Relaxed surfaces of Ni3SbIn2 (P3m1)

Miller indices refer to the conventional cell with roughly a = 5.2 Å, c = 25.1 Å. A slab's termination, or an adsorbate's site, needn't be the most stable one. Unless it was free, the lattice is the bulk crystal's, which may come from another functional.

A (0001) slab (12 In, 18 Ni and 6 Sb atoms), relaxed in r2SCAN with the first 24 atoms held:
36
Lattice="5.2786 0 0 -2.6393 4.5714 0 0 0 38.2643" pbc="T T F"
In 2.639 1.524 11.383
In 0 3.048 11.37
In 0 0 13.426
Ni -1.311 2.29 13.531
Ni 1.311 2.29 13.531
Ni 0 4.562 13.531
In 2.639 1.524 15.645
Sb 0 3.048 15.645
Ni -1.31 2.291 17.757
Ni 1.31 2.291 17.757
Ni 0 4.56 17.757
In 0 0 17.855
In 2.639 1.524 19.904
In 0 3.048 19.923
In 0 0 22.068
Ni 2.639 0.005 22.07
Ni 1.324 2.283 22.07
Ni 3.955 2.283 22.07
In 2.639 1.524 24.226
In 0 3.048 24.22
In 0 0 26.207
Ni -1.319 2.286 26.409
Ni 1.319 2.286 26.409
Ni 0 4.571 26.409
Sb 2.639 1.524 7.132
Sb 0 3.048 7.142
Ni 2.639 0.003 9.204
Ni 1.322 2.284 9.204
Ni 3.956 2.284 9.204
In 0 0 9.327
Sb 2.639 1.524 28.435
Sb 0 3.048 28.435
Ni 2.639 0 30.437
Ni -1.32 2.285 30.437
Ni 1.32 2.285 30.437
Sb 0 0 31.041

A (0001) slab with H added as an adsorbate (1 H, 12 In, 18 Ni and 6 Sb atoms), relaxed in r2SCAN with the first 30 atoms held:
37
Lattice="5.2786 0 0 -2.6393 4.5714 0 0 0 38.2643" pbc="T T F"
Sb 2.639 1.524 5.882
Sb 0 3.048 5.892
Ni 2.639 0.003 7.954
Ni 1.322 2.284 7.954
Ni 3.956 2.284 7.954
In 0 0 8.077
In 2.639 1.524 10.133
In 0 3.048 10.12
In 0 0 12.176
Ni -1.311 2.29 12.281
Ni 1.311 2.29 12.281
Ni 0 4.562 12.281
In 2.639 1.524 14.395
Sb 0 3.048 14.395
Ni -1.31 2.291 16.507
Ni 1.31 2.291 16.507
Ni 0 4.56 16.507
In 0 0 16.605
In 2.639 1.524 18.654
In 0 3.048 18.673
In 0 0 20.818
Ni 2.639 0.005 20.82
Ni 1.324 2.283 20.82
Ni 3.955 2.283 20.82
In 2.639 1.524 22.976
In 0 3.048 22.97
In 0 0 24.957
Ni -1.319 2.286 25.159
Ni 1.319 2.286 25.159
Ni 0 4.571 25.159
Sb 2.639 1.524 27.166
Sb 0 3.048 27.209
Ni 2.639 0.026 29.239
Ni 1.342 2.273 29.239
Ni 3.937 2.273 29.239
Sb 0 0 29.83
H 2.639 1.524 30.024

A (0001) slab with S added as an adsorbate (12 In, 18 Ni, 1 S and 6 Sb atoms), relaxed in r2SCAN with the first 30 atoms held:
37
Lattice="5.2786 0 0 -2.6393 4.5714 0 0 0 38.2643" pbc="T T F"
Sb 2.639 1.524 5.882
Sb 0 3.048 5.892
Ni 2.639 0.003 7.954
Ni 1.322 2.284 7.954
Ni 3.956 2.284 7.954
In 0 0 8.077
In 2.639 1.524 10.133
In 0 3.048 10.12
In 0 0 12.176
Ni -1.311 2.29 12.281
Ni 1.311 2.29 12.281
Ni 0 4.562 12.281
In 2.639 1.524 14.395
Sb 0 3.048 14.395
Ni -1.31 2.291 16.507
Ni 1.31 2.291 16.507
Ni 0 4.56 16.507
In 0 0 16.605
In 2.639 1.524 18.654
In 0 3.048 18.673
In 0 0 20.818
Ni 2.639 0.005 20.82
Ni 1.324 2.283 20.82
Ni 3.955 2.283 20.82
In 2.639 1.524 22.976
In 0 3.048 22.97
In 0 0 24.957
Ni -1.319 2.286 25.159
Ni 1.319 2.286 25.159
Ni 0 4.571 25.159
Sb 2.639 1.524 27.201
Sb 0 3.048 27.184
Ni 2.639 0.015 29.234
Ni 1.333 2.278 29.234
Ni 3.946 2.278 29.234
Sb 0 0 30.029
S 0 3.048 30.778

A (0001) slab with S added as an adsorbate (12 In, 18 Ni, 1 S and 6 Sb atoms), relaxed in r2SCAN with the first 30 atoms held:
37
Lattice="5.2786 0 0 -2.6393 4.5714 0 0 0 38.2643" pbc="T T F"
Sb 2.639 1.524 5.882
Sb 0 3.048 5.892
Ni 2.639 0.003 7.954
Ni 1.322 2.284 7.954
Ni 3.956 2.284 7.954
In 0 0 8.077
In 2.639 1.524 10.133
In 0 3.048 10.12
In 0 0 12.176
Ni -1.311 2.29 12.281
Ni 1.311 2.29 12.281
Ni 0 4.562 12.281
In 2.639 1.524 14.395
Sb 0 3.048 14.395
Ni -1.31 2.291 16.507
Ni 1.31 2.291 16.507
Ni 0 4.56 16.507
In 0 0 16.605
In 2.639 1.524 18.654
In 0 3.048 18.673
In 0 0 20.818
Ni 2.639 0.005 20.82
Ni 1.324 2.283 20.82
Ni 3.955 2.283 20.82
In 2.639 1.524 22.976
In 0 3.048 22.97
In 0 0 24.957
Ni -1.319 2.286 25.159
Ni 1.319 2.286 25.159
Ni 0 4.571 25.159
Sb 2.64 1.535 27.211
Sb 0 3.016 27.172
Ni 0.002 4.539 29.103
Ni 1.285 2.219 29.3
Ni 3.995 2.22 29.301
Sb 2.641 4.405 29.716
S 0.002 1.853 31.086

A (0001) slab (12 In, 18 Ni and 6 Sb atoms), relaxed in HSE06+D4 with the first 30 atoms held:
36
Lattice="5.2786 0 0 -2.6393 4.5714 0 0 0 38.2643" pbc="T T F"
Sb 2.639 1.524 5.882
Sb 0 3.048 5.892
Ni 2.639 0.003 7.954
Ni 1.322 2.284 7.954
Ni 3.956 2.284 7.954
In 0 0 8.077
In 2.639 1.524 10.133
In 0 3.048 10.12
In 0 0 12.176
Ni -1.311 2.29 12.281
Ni 1.311 2.29 12.281
Ni 0 4.562 12.281
In 2.639 1.524 14.395
Sb 0 3.048 14.395
Ni -1.31 2.291 16.507
Ni 1.31 2.291 16.507
Ni 0 4.56 16.507
In 0 0 16.605
In 2.639 1.524 18.654
In 0 3.048 18.673
In 0 0 20.818
Ni 2.639 0.005 20.82
Ni 1.324 2.283 20.82
Ni 3.955 2.283 20.82
In 2.639 1.524 22.976
In 0 3.048 22.97
In 0 0 24.957
Ni -1.319 2.286 25.159
Ni 1.319 2.286 25.159
Ni 0 4.571 25.159
Sb 2.639 1.524 27.114
Sb 0 3.048 27.117
Ni 2.639 0.001 29.056
Ni 1.321 2.285 29.056
Ni 3.958 2.285 29.056
Sb 0 0 29.525

A (0001) slab with H added as an adsorbate (1 H, 12 In, 18 Ni and 6 Sb atoms), relaxed in HSE06+D4 with the first 30 atoms held:
37
Lattice="5.2786 0 0 -2.6393 4.5714 0 0 0 38.2643" pbc="T T F"
Sb 2.639 1.524 5.882
Sb 0 3.048 5.892
Ni 2.639 0.003 7.954
Ni 1.322 2.284 7.954
Ni 3.956 2.284 7.954
In 0 0 8.077
In 2.639 1.524 10.133
In 0 3.048 10.12
In 0 0 12.176
Ni -1.311 2.29 12.281
Ni 1.311 2.29 12.281
Ni 0 4.562 12.281
In 2.639 1.524 14.395
Sb 0 3.048 14.395
Ni -1.31 2.291 16.507
Ni 1.31 2.291 16.507
Ni 0 4.56 16.507
In 0 0 16.605
In 2.639 1.524 18.654
In 0 3.048 18.673
In 0 0 20.818
Ni 2.639 0.005 20.82
Ni 1.324 2.283 20.82
Ni 3.955 2.283 20.82
In 2.639 1.524 22.976
In 0 3.048 22.97
In 0 0 24.957
Ni -1.319 2.286 25.159
Ni 1.319 2.286 25.159
Ni 0 4.571 25.159
Sb 2.639 1.524 27.091
Sb 0 3.048 27.142
Ni 2.639 0.035 29.113
Ni 1.35 2.268 29.113
Ni 3.928 2.268 29.113
Sb 0 0 29.565
H 2.639 1.524 29.916

A (0001) slab with S added as an adsorbate (12 In, 18 Ni, 1 S and 6 Sb atoms), relaxed in HSE06+D4 with the first 30 atoms held:
37
Lattice="5.2786 0 0 -2.6393 4.5714 0 0 0 38.2643" pbc="T T F"
Sb 2.639 1.524 5.882
Sb 0 3.048 5.892
Ni 2.639 0.003 7.954
Ni 1.322 2.284 7.954
Ni 3.956 2.284 7.954
In 0 0 8.077
In 2.639 1.524 10.133
In 0 3.048 10.12
In 0 0 12.176
Ni -1.311 2.29 12.281
Ni 1.311 2.29 12.281
Ni 0 4.562 12.281
In 2.639 1.524 14.395
Sb 0 3.048 14.395
Ni -1.31 2.291 16.507
Ni 1.31 2.291 16.507
Ni 0 4.56 16.507
In 0 0 16.605
In 2.639 1.524 18.654
In 0 3.048 18.673
In 0 0 20.818
Ni 2.639 0.005 20.82
Ni 1.324 2.283 20.82
Ni 3.955 2.283 20.82
In 2.639 1.524 22.976
In 0 3.048 22.97
In 0 0 24.957
Ni -1.319 2.286 25.159
Ni 1.319 2.286 25.159
Ni 0 4.571 25.159
Sb 0 3.015 27.102
Sb 2.639 1.529 27.151
Ni 0.001 4.513 29.005
Ni 1.283 2.184 29.2
Ni 3.995 2.185 29.2
Sb 2.639 4.396 29.547
S 0 1.778 30.94

A (0001) slab with S added as an adsorbate (12 In, 18 Ni, 1 S and 6 Sb atoms), relaxed in HSE06+D4 with the first 30 atoms held:
37
Lattice="5.2786 0 0 -2.6393 4.5714 0 0 0 38.2643" pbc="T T F"
Sb 2.639 1.524 5.882
Sb 0 3.048 5.892
Ni 2.639 0.003 7.954
Ni 1.322 2.284 7.954
Ni 3.956 2.284 7.954
In 0 0 8.077
In 2.639 1.524 10.133
In 0 3.048 10.12
In 0 0 12.176
Ni -1.311 2.29 12.281
Ni 1.311 2.29 12.281
Ni 0 4.562 12.281
In 2.639 1.524 14.395
Sb 0 3.048 14.395
Ni -1.31 2.291 16.507
Ni 1.31 2.291 16.507
Ni 0 4.56 16.507
In 0 0 16.605
In 2.639 1.524 18.654
In 0 3.048 18.673
In 0 0 20.818
Ni 2.639 0.005 20.82
Ni 1.324 2.283 20.82
Ni 3.955 2.283 20.82
In 2.639 1.524 22.976
In 0 3.048 22.97
In 0 0 24.957
Ni -1.319 2.286 25.159
Ni 1.319 2.286 25.159
Ni 0 4.571 25.159
Sb 2.639 1.524 27.125
Sb 0 3.048 27.107
Ni 2.639 0.001 29.1
Ni 1.32 2.285 29.1
Ni 3.958 2.285 29.1
Sb 0 0 29.758
S 0 3.048 30.632
